Relaxed crystal structures

CuAu4 (R-3m), relaxed in r2SCAN:
{"group": "R-3m", "cell": {"a": 2.889, "c": 34.226}, "sites": [["Cu", "3a", 0, 0, 0], ["Au", "6c", 0, 0, 0.202], ["Au", "6c", 0, 0, 0.3934]]}

Sc4CuAu3 (Im-3m), relaxed in r2SCAN:
{"group": "Im-3m", "cell": {"a": 6.704}, "sites": [["Cu", "2a", 0, 0, 0], ["Au", "6b", 0, 0.5, 0.5], ["Sc", "8c", 0.25, 0.25, 0.25]]}

YCu3Au2 (R3m), relaxed in r2SCAN:
{"group": "R3m", "cell": {"a": 5.097, "c": 12.723}, "sites": [["Y", "3a", 0, 0, 0.875], ["Au", "3a", 0, 0, 0.114], ["Au", "3a", 0, 0, 0.5019], ["Cu", "9b", 0.4988, 0.5012, 0.0024]]}

CuAu3Be4 (R3), relaxed in r2SCAN:
{"group": "R3", "cell": {"a": 6.465, "c": 8.074}, "sites": [["Cu", "3a", 0, 0, 0.15], ["Au", "9b", 0.3637, 0.4229, 0.2867], ["Be", "3a", 0, 0, 0.8527], ["Be", "9b", 0.9607, 0.2343, 0.3893]]}

Ta5CuAu4 (Cmmm), relaxed in PBEsol:
{"group": "Cmmm", "cell": {"a": 15.204, "b": 4.691, "c": 4.688}, "sites": [["Cu", "2a", 0, 0, 0], ["Ta", "2c", 0.5, 0, 0.5], ["Ta", "4g", 0.4011, 0, 0], ["Ta", "4h", 0.0992, 0, 0.5], ["Au", "4g", 0.196, 0, 0], ["Au", "4h", 0.2996, 0, 0.5]]}

Ta5CuAu3 (I4mm), relaxed in r2SCAN:
{"group": "I4mm", "cell": {"a": 3.36, "c": 27.119}, "sites": [["Ta", "2a", 0, 0, 0], ["Ta", "2a", 0, 0, 0.5575], ["Au", "2a", 0, 0, 0.1149], ["Cu", "2a", 0, 0, 0.6655], ["Ta", "2a", 0, 0, 0.216], ["Ta", "2a", 0, 0, 0.773], ["Au", "2a", 0, 0, 0.3288], ["Au", "2a", 0, 0, 0.8864], ["Ta", "2a", 0, 0, 0.4425]]}

Ti4CuAu3 (P4mm), relaxed in r2SCAN:
{"group": "P4mm", "cell": {"a": 3.271, "c": 12.092}, "sites": [["Cu", "1a", 0, 0, 0], ["Au", "1b", 0.5, 0.5, 0.1206], ["Ti", "1a", 0, 0, 0.2411], ["Ti", "1b", 0.5, 0.5, 0.3791], ["Au", "1a", 0, 0, 0.495], ["Au", "1b", 0.5, 0.5, 0.6394], ["Ti", "1a", 0, 0, 0.7559], ["Ti", "1b", 0.5, 0.5, 0.8919]]}

Ti4CuAu3 (P4mm), relaxed in PBEsol:
{"group": "P4mm", "cell": {"a": 3.251, "c": 11.962}, "sites": [["Cu", "1a", 0, 0, 0], ["Au", "1b", 0.5, 0.5, 0.1209], ["Ti", "1a", 0, 0, 0.2417], ["Ti", "1b", 0.5, 0.5, 0.3791], ["Au", "1a", 0, 0, 0.4953], ["Au", "1b", 0.5, 0.5, 0.6389], ["Ti", "1a", 0, 0, 0.7559], ["Ti", "1b", 0.5, 0.5, 0.8915]]}

Ti4CuAu3 (Pmm2), relaxed in PBEsol:
{"group": "Pmm2", "cell": {"a": 4.551, "b": 5.645, "c": 4.885}, "sites": [["Cu", "1a", 0, 0, 0.82], ["Au", "1b", 0, 0.5, 0.8164], ["Au", "1c", 0.5, 0, 0.1535], ["Au", "1d", 0.5, 0.5, 0.1783], ["Ti", "2g", 0, 0.2448, 0.3124], ["Ti", "2h", 0.5, 0.2483, 0.6799]]}

Ti4CuAu3 (Pmm2), relaxed in r2SCAN:
{"group": "Pmm2", "cell": {"a": 4.559, "b": 5.805, "c": 4.905}, "sites": [["Cu", "1a", 0, 0, 0.82], ["Au", "1b", 0, 0.5, 0.8158], ["Au", "1c", 0.5, 0, 0.1533], ["Au", "1d", 0.5, 0.5, 0.1757], ["Ti", "2g", 0, 0.2381, 0.3123], ["Ti", "2h", 0.5, 0.2409, 0.6775]]}

Hf4CuAu3 (Pmm2), relaxed in PBEsol:
{"group": "Pmm2", "cell": {"a": 4.779, "b": 6.073, "c": 4.99}, "sites": [["Cu", "1a", 0, 0, 0.82], ["Au", "1b", 0, 0.5, 0.8208], ["Au", "1c", 0.5, 0, 0.1938], ["Au", "1d", 0.5, 0.5, 0.2122], ["Hf", "2g", 0, 0.2447, 0.3067], ["Hf", "2h", 0.5, 0.2468, 0.7225]]}

Ti3CuAu2 (Pmma), relaxed in r2SCAN:
{"group": "Pmma", "cell": {"a": 4.55, "b": 8.697, "c": 4.855}, "sites": [["Cu", "2f", 0.25, 0.5, 0.8357], ["Au", "4k", 0.25, 0.1746, 0.8202], ["Ti", "2e", 0.25, 0, 0.3175], ["Ti", "4k", 0.25, 0.3433, 0.3133]]}

Ti3CuAu2 (Pmma), relaxed in PBEsol:
{"group": "Pmma", "cell": {"a": 4.587, "b": 8.229, "c": 4.891}, "sites": [["Cu", "2f", 0.25, 0.5, 0.8351], ["Au", "4k", 0.25, 0.1742, 0.8187], ["Ti", "2e", 0.25, 0, 0.3165], ["Ti", "4k", 0.25, 0.3445, 0.3115]]}

Ti3CuAu2 (P4/nmm), relaxed in r2SCAN:
{"group": "P4/nmm", "origin": 2, "cell": {"a": 3.249, "c": 18.11}, "sites": [["Au", "2c", 0.25, 0.25, 0.0491], ["Ti", "2c", 0.25, 0.25, 0.8721], ["Ti", "2c", 0.25, 0.25, 0.2188], ["Cu", "2c", 0.25, 0.25, 0.7086], ["Au", "2c", 0.25, 0.25, 0.3726], ["Ti", "2c", 0.25, 0.25, 0.546]]}

Ti4CuAu3 (P4mm), relaxed in r2SCAN:
{"group": "P4mm", "cell": {"a": 4.63, "c": 6.047}, "sites": [["Cu", "1a", 0, 0, 0], ["Au", "1b", 0.5, 0.5, -0.0087], ["Au", "2c", 0.5, 0, 0.2616], ["Ti", "1a", 0, 0, 0.5021], ["Ti", "1b", 0.5, 0.5, 0.4944], ["Ti", "2c", 0.5, 0, 0.7715]]}

Ti4CuAu3 (Amm2), relaxed in r2SCAN:
{"group": "Amm2", "cell": {"a": 4.553, "b": 5.856, "c": 9.762}, "sites": [["Cu", "2a", 0, 0, 0.41], ["Au", "2a", 0, 0, 0.9088], ["Au", "2b", 0.5, 0, 0.0875], ["Au", "2b", 0.5, 0, 0.5769], ["Ti", "4d", 0, 0.2523, 0.1566], ["Ti", "4e", 0.5, 0.2473, 0.3384]]}

Ti4CuAu3 (P4/nmm), relaxed in r2SCAN:
{"group": "P4/nmm", "origin": 2, "cell": {"a": 3.271, "c": 24.183}, "sites": [["Ti", "2c", 0.25, 0.25, 0.0336], ["Cu", "2c", 0.25, 0.25, 0.912], ["Au", "2c", 0.25, 0.25, 0.1482], ["Ti", "2c", 0.25, 0.25, 0.7915], ["Ti", "2c", 0.25, 0.25, 0.2775], ["Au", "2c", 0.25, 0.25, 0.6645], ["Au", "2c", 0.25, 0.25, 0.4076], ["Ti", "2c", 0.25, 0.25, 0.5345]]}

Ti4CuAu3 (Pmma), relaxed in r2SCAN:
{"group": "Pmma", "cell": {"a": 4.573, "b": 11.558, "c": 4.901}, "sites": [["Cu", "2f", 0.25, 0.5, 0.8351], ["Au", "4k", 0.25, 0.2583, 0.8208], ["Au", "2e", 0.25, 0, 0.8237], ["Ti", "4k", 0.25, 0.3851, 0.3127], ["Ti", "4k", 0.25, 0.1254, 0.3178]]}
